Relaxed surfaces of AuNi8Ir18 (Immm)

Miller indices refer to the conventional cell with roughly a = 8.1 Å, b = 11.2 Å, c = 7.9 Å. A slab's termination, or an adsorbate's site, needn't be the most stable one. Unless it was free, the lattice is the bulk crystal's, which may come from another functional.

A (110) slab (2 Au, 36 Ir and 16 Ni atoms), relaxed in r2SCAN with the first 18 atoms held:
54
Lattice="7.8973 0 0 3.9486 6.9092 0 0 0 25.2876" pbc="T T F"
Ir 2.645 1.599 11.546
Ir 5.252 1.599 11.546
Ni 7.897 1.621 11.516
Ni 3.949 3.896 11.545
Ir 6.59 3.892 11.541
Ir 9.205 3.892 11.541
Ir 5.276 6.188 11.509
Ir 10.519 6.188 11.509
Ni 7.897 6.204 11.55
Au 0 0 13.74
Ir 2.684 0 13.74
Ir 5.213 0 13.74
Ni 3.949 2.3 13.741
Ir 6.57 2.345 13.743
Ir 9.225 2.345 13.743
Ir 2.621 4.564 13.737
Ir 5.276 4.564 13.737
Ni 7.897 4.609 13.74
Au 7.897 4.773 6.677
Ir 2.639 0.22 7.245
Ir 5.259 0.22 7.245
Ni 7.897 0.168 7.241
Ir 6.577 2.439 7.241
Ir 9.218 2.439 7.241
Ni 3.949 2.487 7.218
Ir 5.219 4.788 7.256
Ir 10.575 4.788 7.256
Ir 1.294 0.895 9.383
Ni 3.949 0.904 9.407
Ir 6.604 0.895 9.383
Ir 2.65 3.202 9.367
Ir 5.247 3.202 9.367
Ni 7.897 3.217 9.392
Ni 3.949 5.506 9.414
Ir 6.615 5.502 9.373
Ir 9.179 5.502 9.373
Ni 3.949 0.704 15.891
Ir 2.659 3.017 15.932
Ir 5.238 3.017 15.932
Ni 7.897 3.009 15.886
Ni 3.949 5.277 15.925
Ir 6.605 5.315 15.926
Ir 9.19 5.315 15.926
Ir 1.323 0.735 15.982
Ir 6.574 0.735 15.982
Ir 6.6 3.733 18.048
Ir 9.195 3.733 18.048
Ir 5.253 6.028 18.049
Ir 10.541 6.028 18.049
Ir 2.658 1.439 18.07
Ir 5.24 1.439 18.07
Ni 7.897 1.433 18.089
Ni 3.949 3.736 18.088
Ni 7.897 6.036 18.072

A (011) slab (2 Au, 36 Ir and 16 Ni atoms), relaxed in r2SCAN with the first 18 atoms held:
54
Lattice="7.9579 0 0 -3.7965 6.9939 0 0 0 25.0916" pbc="T T F"
Au 0 0 11.472
Ir 2.695 0.001 11.484
Ir 4.028 2.338 11.473
Ir -1.285 2.369 11.46
Ni 1.407 2.365 11.472
Ni 2.754 4.629 11.472
Ir 5.446 4.625 11.484
Ir 0.134 4.656 11.471
Ir 1.467 6.993 11.46
Ni 4.001 0.778 13.622
Ir 0.076 3.114 13.632
Ir 2.73 3.11 13.608
Ni 5.387 3.106 13.622
Ni -1.181 5.438 13.624
Ir 1.461 5.442 13.632
Ir 1.378 0.785 13.651
Ir 6.626 0.792 13.663
Ir 4.129 5.409 13.651
Ni 1.354 0.782 7.219
Ir 6.64 0.784 7.231
Ir 0.077 3.124 7.22
Ni 2.737 3.106 7.231
Ir -1.143 5.415 7.242
Ir 1.452 5.436 7.22
Ni 4.12 5.43 7.219
Ir 4.031 0.759 7.277
Ir 5.418 3.089 7.277
Ir -2.464 6.201 9.241
Ir 0.062 1.578 9.281
Ir 2.692 1.555 9.3
Ir 1.45 3.872 9.333
Ir 4.079 3.886 9.3
Ir 2.804 6.187 9.281
Ni 5.348 1.553 9.366
Ni -1.217 3.889 9.363
Ni 0.163 6.208 9.363
Ni 0.031 1.558 15.71
Ir 5.311 1.575 15.749
Ir -1.252 3.896 15.74
Ni 1.424 3.888 15.713
Ir 0.14 6.235 15.74
Ni 2.807 6.223 15.71
Ir 2.693 1.555 15.782
Ir 4.079 3.885 15.782
Ir -2.484 6.213 15.79
Ir 7.931 0.016 17.795
Ir -1.231 2.331 17.835
Ir 1.326 2.35 17.803
Ir 0.12 4.664 17.826
Ir 2.729 4.708 17.803
Ir 1.526 6.964 17.835
Ni -2.525 4.68 17.857
Ni -1.156 6.98 17.857
Au 4.025 2.34 18.346

A (310) slab (4 Au, 72 Ir and 32 Ni atoms), relaxed in r2SCAN:
108
Lattice="7.8973 0 0 3.9486 17.2384 0 0 0 24.0123" pbc="T T F"
Au 7.897 12.412 7.245
Ni 3.949 3.32 7.339
Ir 2.68 9.053 7.346
Ir 5.217 9.053 7.346
Ir 1.266 3.271 7.352
Ir 6.631 3.271 7.352
Ni 7.897 9.131 7.362
Ir 6.623 14.823 7.38
Ir 9.172 14.823 7.38
Ni 3.949 14.851 7.383
Ir 2.677 1.287 8.132
Ir 5.22 1.287 8.132
Ni 3.949 6.982 8.057
Ir 6.627 7.067 8.113
Ir 9.168 7.067 8.113
Ir 5.224 12.799 8.112
Ir 10.571 12.799 8.112
Ni 7.897 1.22 8.159
Ir 2.635 4.904 8.758
Ir 5.262 4.904 8.758
Ni 7.897 4.927 8.901
Ni 3.949 10.684 8.905
Ir 6.61 10.659 8.885
Ir 9.184 10.659 8.885
Ir 5.233 16.418 8.888
Ni 7.897 16.416 8.919
Ir 10.561 16.418 8.888
Ir 1.317 2.752 9.849
Ir 6.581 2.752 9.849
Ir 2.599 8.588 9.84
Ir 5.299 8.588 9.84
Ir 6.598 14.24 9.846
Ir 9.197 14.24 9.846
Ni 3.949 2.779 9.9
Ni 7.897 8.53 9.915
Ni 3.949 14.257 9.899
Ir 2.635 0.603 10.712
Ir 5.262 0.603 10.712
Ni 7.897 0.63 10.699
Au 3.949 6.385 10.666
Ir 6.626 6.356 10.691
Ir 9.168 6.356 10.691
Ir 5.262 12.106 10.693
Ni 7.897 12.121 10.679
Ir 10.533 12.106 10.693
Ni 7.897 4.26 11.533
Ni 3.949 10.012 11.549
Ni 7.897 15.744 11.543
Ir 2.628 4.219 11.588
Ir 5.27 4.219 11.588
Ir 6.599 10.027 11.591
Ir 9.196 10.027 11.591
Ir 5.281 15.708 11.55
Ir 10.514 15.708 11.55
Ir 1.321 2.167 12.425
Ir 6.576 2.167 12.425
Ir 6.599 13.598 12.421
Ir 9.196 13.598 12.421
Ni 3.949 2.126 12.479
Ir 2.617 7.917 12.462
Ir 5.281 7.917 12.462
Ni 7.897 7.881 12.469
Ni 3.949 13.613 12.464
Au 0 0.002 13.346
Ir 2.678 0.031 13.321
Ir 5.22 0.031 13.321
Ni 3.949 5.756 13.313
Ir 6.584 5.783 13.3
Ir 9.211 5.783 13.3
Ir 5.262 11.519 13.32
Ni 7.897 11.504 13.333
Ir 10.533 11.519 13.32
Ni 7.897 3.607 14.113
Ni 3.949 9.368 14.114
Ni 7.897 15.095 14.097
Ir 2.632 3.634 14.163
Ir 5.265 3.634 14.163
Ir 6.598 9.385 14.167
Ir 9.197 9.385 14.167
Ir 5.299 15.037 14.172
Ir 10.496 15.037 14.172
Ni 3.949 1.459 15.111
Ir 2.664 7.207 15.124
Ir 5.233 7.207 15.124
Ni 7.897 7.209 15.094
Ni 3.949 12.941 15.108
Ir 6.61 12.966 15.128
Ir 9.184 12.966 15.128
Ir 1.313 1.483 15.254
Ir 6.584 1.483 15.254
Ir 1.272 5.1 15.881
Ir 6.626 5.1 15.881
Ni 3.949 5.166 15.853
Ir 2.673 10.825 15.9
Ir 5.224 10.825 15.9
Ir 6.627 16.558 15.899
Ir 9.168 16.558 15.899
Ni 3.949 16.643 15.956
Ni 3.949 8.774 16.629
Ir 6.623 8.802 16.632
Ir 9.172 8.802 16.632
Ir 2.682 3.116 16.66
Ir 5.215 3.116 16.66
Ni 7.897 3.067 16.674
Ni 7.897 14.494 16.651
Ir 5.217 14.572 16.666
Ir 10.578 14.572 16.666
Au 7.897 11.213 16.768

A (001) slab (3 Au, 54 Ir and 24 Ni atoms), relaxed in r2SCAN with the first 27 atoms held:
81
Lattice="8.1384 0 0 0 11.1675 0 0 0 24.9013" pbc="T T F"
Ni 1.355 1.859 11.109
Ni 4.069 1.856 11.109
Ni 6.784 1.859 11.109
Ni 1.317 5.584 11.109
Au 4.069 5.584 11.109
Ni 6.822 5.584 11.109
Ni 1.355 9.308 11.109
Ni 4.069 9.312 11.109
Ni 6.784 9.308 11.109
Ir 0 0 12.373
Ir 2.715 0 12.412
Ir 5.423 0 12.412
Ir 0 3.733 12.416
Ir 2.69 3.687 12.436
Ir 5.448 3.687 12.436
Ir 0 7.434 12.416
Ir 2.69 7.481 12.436
Ir 5.448 7.481 12.436
Ir 1.379 1.897 13.73
Ir 4.069 1.851 13.75
Ir 6.76 1.897 13.73
Ir 1.379 9.271 13.73
Ir 4.069 9.317 13.75
Ir 6.76 9.271 13.73
Ir 1.354 5.584 13.754
Ir 4.069 5.584 13.793
Ir 6.784 5.584 13.754
Au 0 0 6.982
Ni 2.757 0 7.318
Ni 5.381 0 7.318
Ni 0 3.735 7.338
Ni 2.726 3.727 7.322
Ni 5.412 3.727 7.322
Ni 0 7.432 7.338
Ni 2.726 7.44 7.322
Ni 5.412 7.44 7.322
Ir 4.069 5.584 8.363
Ir 4.069 1.849 8.46
Ir 1.368 1.878 8.47
Ir 6.77 1.878 8.47
Ir 1.365 5.584 8.467
Ir 6.773 5.584 8.467
Ir 1.368 9.29 8.47
Ir 4.069 9.318 8.46
Ir 6.77 9.29 8.47
Ir 0 0 9.807
Ir 2.709 0 9.815
Ir 5.429 0 9.815
Ir 0 3.726 9.813
Ir 2.686 3.669 9.788
Ir 5.453 3.669 9.788
Ir 0 7.442 9.813
Ir 2.686 7.498 9.788
Ir 5.453 7.498 9.788
Au 0 0 15.029
Ni 2.759 0 14.988
Ni 5.38 0 14.988
Ni 0 3.724 14.991
Ni 2.712 3.72 14.989
Ni 5.426 3.72 14.989
Ni 0 7.444 14.991
Ni 2.712 7.448 14.989
Ni 5.426 7.448 14.989
Ir 4.069 1.868 16.436
Ir 1.358 5.584 16.392
Ir 4.069 5.584 16.402
Ir 6.78 5.584 16.392
Ir 4.069 9.299 16.436
Ir 1.367 1.896 16.517
Ir 6.771 1.896 16.517
Ir 1.367 9.271 16.517
Ir 6.771 9.271 16.517
Ir 2.718 0 17.549
Ir 5.421 0 17.549
Ir 0 3.766 17.559
Ir 2.728 3.758 17.552
Ir 5.411 3.758 17.552
Ir 0 7.402 17.559
Ir 2.728 7.41 17.552
Ir 5.411 7.41 17.552
Ir 0 0 17.667
